Relaxed structures: Pa-3 PtP2(110) on I-42d ZnSiAs2(110)

2 cells of PtP2(110) on 2 of ZnSiAs2(110), with [1-10] along [1-10]; the film is strained by −2.1% and −4.6% in the plane and +2.2% along its normal. The learned potential PET-MAD placed the film on the substrate, for up to three pairs of terminations. DFT then relaxed up to 6 Å on each side of the interface, with the rest of the substrate held and the rest of the film rigid, and the same atoms of each slab alone.

The interface (48 As, 88 P, 44 Pt, 24 Si and 24 Zn atoms), relaxed in r2SCAN+rVV10:
228
Lattice="4.6433 6.4012 0 -8.8246 6.4012 0 0 0 60.48" pbc="T T F"
As -5.364 3.942 7.229
As 1.37 3.942 7.229
As -3.099 6.998 7.534
As 3.635 6.998 7.534
Zn -0.705 3.013 8.028
Zn -2.796 9.414 8.028
Si -5.171 6.024 8.051
Si 1.563 6.024 8.051
Zn -4.47 3.272 9.473
Zn 2.264 3.272 9.473
As -6.554 7.196 9.525
As 0.18 7.195 9.525
Si -8.789 6.389 9.561
Si -2.055 6.389 9.561
As -2.142 4.024 9.666
As -4.233 10.425 9.666
As -1.049 0.818 11.519
As -3.14 7.219 11.519
Si -1.048 3.183 11.58
As 1.19 3.961 11.596
Zn -5.44 6.41 11.583
Zn 1.294 6.41 11.583
Si -3.139 9.584 11.58
As -0.901 10.363 11.596
Zn 0 0 13.543
Si -4.412 3.201 13.543
Si 2.322 3.201 13.543
As -2.178 3.96 13.493
Zn -2.091 6.401 13.543
As -4.268 10.362 13.493
As -6.531 7.242 13.592
As 0.202 7.242 13.592
Zn -1.045 3.201 15.52
As -5.486 4.041 15.47
As 1.248 4.041 15.47
Si -5.458 6.401 15.52
Si 1.276 6.401 15.52
Zn -3.136 9.602 15.52
As -3.223 7.161 15.569
As 3.511 7.161 15.569
As -6.59 7.161 17.447
As 0.144 7.161 17.447
Si 0 0 17.497
Zn -4.412 3.201 17.497
Zn 2.322 3.201 17.497
As -2.119 4.041 17.546
Si -2.091 6.401 17.497
As -4.21 10.442 17.546
As -1.074 0.841 19.424
As -3.164 7.242 19.424
Si -1.045 3.201 19.474
As 1.189 3.96 19.523
Zn -5.458 6.401 19.474
Zn 1.276 6.401 19.474
Si -3.136 9.602 19.474
As -0.901 10.362 19.523
As -2.178 3.96 21.401
As -4.268 10.362 21.401
Zn 0 0 21.451
Si -4.412 3.201 21.451
Si 2.322 3.201 21.451
Zn -2.091 6.401 21.451
As -6.531 7.242 21.5
As 0.202 7.242 21.5
Zn -1.045 3.201 23.428
As -5.486 4.041 23.378
As 1.248 4.041 23.378
Si -5.458 6.401 23.428
Si 1.276 6.401 23.428
Zn -3.136 9.602 23.428
As -3.223 7.161 23.477
As 3.511 7.161 23.477
As 0.134 7.181 25.346
Zn -6.451 9.569 25.343
Si -2.08 6.389 25.361
As -6.588 7.141 25.357
Si -4.182 12.794 25.405
Zn -4.438 3.223 25.451
As -2.134 4.029 25.461
As -4.177 10.434 25.499
As -3.219 7.221 27.215
As -1.112 0.818 27.315
As 1.19 3.974 27.3
Si -1.015 3.17 27.365
Zn -5.482 6.357 27.382
Zn 1.25 6.395 27.362
Si -3.119 9.569 27.446
As -0.896 10.332 27.556
Zn -1.935 6.438 29.048
Si -6.457 9.563 29.145
Zn 0.028 0.047 29.306
As -2.11 3.95 29.329
As -6.478 7.239 29.391
Si 0.309 9.489 29.424
As -4.259 10.363 29.394
As 0.314 7.153 29.456
P -2.869 7.505 30.903
P 1.528 4.259 30.966
P 0.173 0.541 31.639
P -4.18 3.798 31.646
Pt -1.935 3.27 31.783
Pt 0.33 6.147 31.775
Pt -6.386 6.464 31.812
Pt -4.09 9.33 31.763
P 0.261 2.701 31.917
P -4.161 5.981 31.875
P 3.027 4.256 32.596
P -1.41 7.456 32.575
P 1.978 7.578 32.738
P -2.436 10.789 32.73
Pt 3.687 6.327 33.724
Pt -0.726 9.517 33.705
P -1.824 4.309 33.846
Pt 1.377 3.086 33.938
P 0.17 5.083 33.864
Pt -3.04 6.275 33.922
P -6.243 7.512 33.858
P -4.243 8.279 33.858
P 1.025 8.23 34.632
P -3.389 11.434 34.63
P -0.278 1.81 34.979
P -4.694 5.008 34.976
P -1.789 8.978 35.837
Pt -2.001 3.077 35.872
P 2.498 3.64 35.917
P 2.62 5.78 35.852
Pt -6.413 6.276 35.876
Pt 0.345 6.307 35.876
P -1.919 6.834 35.904
Pt -4.063 9.51 35.87
P 0.689 1.147 36.783
P -3.724 4.348 36.783
P -0.361 4.348 37.032
P -4.773 7.549 37.032
P -2.153 1.88 37.941
Pt 1.376 3.088 37.94
P -6.565 5.081 37.941
Pt -3.036 6.289 37.94
Pt 3.698 6.286 37.935
P 0.499 7.493 37.938
Pt -0.715 9.487 37.935
P -3.913 10.694 37.938
P -1.3 5.029 38.846
P -5.712 8.23 38.846
P 2.069 5.027 39.097
P -2.343 8.227 39.097
P 0.15 0.415 39.999
P 0.281 2.549 40.002
Pt -1.989 3.087 40.002
P -4.263 3.616 39.999
P -4.131 5.75 40.002
Pt -6.401 6.288 40.002
Pt 0.331 6.286 40.002
Pt -4.081 9.487 40.002
P 3.01 4.348 40.911
P -1.402 7.548 40.911
P 1.961 7.549 41.159
P -2.451 10.749 41.159
Pt 1.376 3.086 42.063
P -1.823 4.293 42.065
P 0.169 5.081 42.069
Pt -3.036 6.286 42.063
Pt 3.698 6.289 42.067
P -6.235 7.493 42.065
P -4.243 8.281 42.069
Pt -0.715 9.489 42.067
P 1.022 8.23 42.974
P -3.39 11.43 42.974
P -0.253 1.826 43.224
P -4.665 5.027 43.224
Pt -1.99 3.086 44.13
P 2.471 3.616 44.127
P 2.603 5.75 44.129
Pt -6.403 6.286 44.13
Pt 0.333 6.288 44.129
P -1.941 6.816 44.127
P -1.809 8.95 44.129
Pt -4.079 9.489 44.129
P 0.689 1.147 45.039
P -3.724 4.348 45.039
P -0.361 4.348 45.287
P -4.773 7.549 45.287
P -2.153 1.88 46.196
Pt 1.376 3.088 46.195
P -6.565 5.081 46.196
Pt -3.036 6.289 46.195
Pt 3.698 6.286 46.191
P 0.499 7.493 46.193
Pt -0.715 9.487 46.191
P -3.913 10.694 46.193
P -1.3 5.029 47.102
P -5.712 8.23 47.102
P 2.069 5.027 47.352
P -2.343 8.227 47.352
P 0.249 2.524 48.214
Pt -2.006 3.066 48.242
P -4.163 5.725 48.214
Pt -6.419 6.267 48.242
P 0.125 0.392 48.281
P -4.287 3.593 48.281
Pt 0.341 6.302 48.263
Pt -4.071 9.503 48.263
P 3.025 4.372 49.17
P -1.388 7.573 49.17
P 1.964 7.552 49.516
P -2.449 10.752 49.516
Pt 1.357 3.082 50.185
P -1.832 4.324 50.216
Pt -3.055 6.283 50.185
P -6.244 7.525 50.216
P 0.169 5.052 50.283
P -4.243 8.253 50.283
Pt 3.702 6.262 50.428
Pt -0.71 9.463 50.428
P 1.046 8.255 51.411
P -3.366 11.455 51.411
P -0.237 1.904 51.573
P -4.649 5.104 51.573
Pt 0.312 6.189 52.239
Pt -4.101 9.39 52.239
Pt -1.961 3.309 52.256
P 2.442 3.447 52.268
Pt -6.374 6.51 52.256
P -1.97 6.647 52.268
P 2.532 5.638 52.538
P -1.88 8.839 52.538
P 1.197 1.854 53.303
P -3.215 5.055 53.303

The strained slab of Pa-3 PtP2(110) alone (88 P and 44 Pt atoms), relaxed in r2SCAN+rVV10:
132
Lattice="4.6433 6.4012 0 -8.8246 6.4012 0 0 0 35.84" pbc="T T F"
P 1.658 4.254 6.647
P -2.754 7.455 6.647
P 0.265 0.478 7.444
P -4.147 3.679 7.444
P 0.352 2.679 7.689
P -4.06 5.879 7.689
Pt -1.936 3.141 7.769
Pt 0.317 6.032 7.756
Pt -6.348 6.342 7.769
Pt -4.096 9.233 7.756
P 2.993 4.245 8.425
P -1.419 7.445 8.425
P 1.963 7.487 8.571
P -2.45 10.688 8.571
Pt 3.711 6.292 9.567
Pt -0.702 9.493 9.567
P -1.845 4.307 9.694
P -6.257 7.508 9.694
Pt 1.379 3.077 9.773
P 0.148 5.031 9.77
Pt -3.033 6.278 9.773
P -4.264 8.232 9.77
P 1.029 8.2 10.468
P -3.383 11.401 10.468
P -0.274 1.781 10.816
P -4.686 4.982 10.816
Pt -2.005 3.048 11.72
P 2.623 5.763 11.699
Pt -6.417 6.249 11.72
Pt 0.337 6.29 11.735
P -1.79 8.964 11.699
Pt -4.076 9.491 11.735
P 2.486 3.628 11.771
P -1.926 6.828 11.771
P 0.683 1.128 12.638
P -3.729 4.328 12.638
P -0.366 4.329 12.886
P -4.779 7.529 12.886
P -2.159 1.861 13.796
Pt 1.37 3.069 13.794
P -6.571 5.062 13.796
Pt -3.042 6.27 13.794
Pt 3.692 6.267 13.79
P 0.493 7.474 13.792
Pt -0.72 9.467 13.79
P -3.919 10.674 13.792
P -1.305 5.01 14.701
P -5.718 8.21 14.701
P 2.063 5.007 14.951
P -2.349 8.208 14.951
P 0.144 0.396 15.854
P 0.275 2.53 15.857
Pt -1.995 3.068 15.856
P -4.268 3.596 15.854
P -4.137 5.73 15.857
Pt -6.407 6.269 15.856
Pt 0.326 6.267 15.857
Pt -4.087 9.468 15.857
P 3.005 4.328 16.766
P -1.408 7.529 16.766
P 1.955 7.529 17.014
P -2.457 10.73 17.014
Pt 1.37 3.066 17.918
P -1.828 4.273 17.92
P 0.163 5.062 17.923
Pt -3.042 6.267 17.918
Pt 3.692 6.27 17.922
P -6.241 7.474 17.92
P -4.249 8.262 17.923
Pt -0.72 9.47 17.922
P 1.016 8.21 18.829
P -3.396 11.411 18.829
P -0.258 1.807 19.079
P -4.671 5.007 19.079
Pt -1.996 3.067 19.984
P 2.466 3.596 19.982
P 2.597 5.73 19.984
Pt -6.408 6.267 19.984
Pt 0.327 6.269 19.984
P -1.947 6.797 19.982
P -1.815 8.931 19.984
Pt -4.085 9.469 19.984
P 0.683 1.128 20.893
P -3.729 4.328 20.893
P -0.366 4.329 21.141
P -4.779 7.529 21.141
Pt 1.37 3.069 22.049
Pt -3.042 6.27 22.049
Pt 3.692 6.267 22.045
P 0.493 7.474 22.047
Pt -0.72 9.467 22.045
P -3.919 10.674 22.047
P -2.159 1.861 22.051
P -6.571 5.062 22.051
P -1.305 5.01 22.956
P -5.718 8.21 22.956
P 2.063 5.007 23.206
P -2.349 8.208 23.206
P 0.119 0.373 24.135
P 0.243 2.505 24.068
Pt -2.012 3.047 24.097
P -4.293 3.574 24.135
P -4.169 5.706 24.068
Pt -6.424 6.247 24.097
Pt 0.335 6.283 24.117
Pt -4.077 9.484 24.117
P 3.019 4.353 25.024
P -1.394 7.554 25.024
P 1.958 7.532 25.37
P -2.454 10.733 25.37
Pt 1.351 3.063 26.04
Pt -3.061 6.263 26.04
P -1.838 4.305 26.071
P 0.164 5.033 26.137
P -6.25 7.506 26.071
P -4.249 8.234 26.137
Pt 3.696 6.243 26.282
Pt -0.716 9.444 26.282
P 1.041 8.235 27.266
P -3.372 11.436 27.266
P -0.242 1.884 27.428
P -4.654 5.085 27.428
Pt -1.967 3.29 28.11
P 2.436 3.427 28.123
Pt 0.306 6.17 28.094
Pt -6.379 6.491 28.11
P -1.976 6.628 28.123
Pt -4.106 9.371 28.094
P 2.526 5.619 28.392
P -1.886 8.819 28.392
P 1.192 1.835 29.158
P -3.221 5.036 29.158
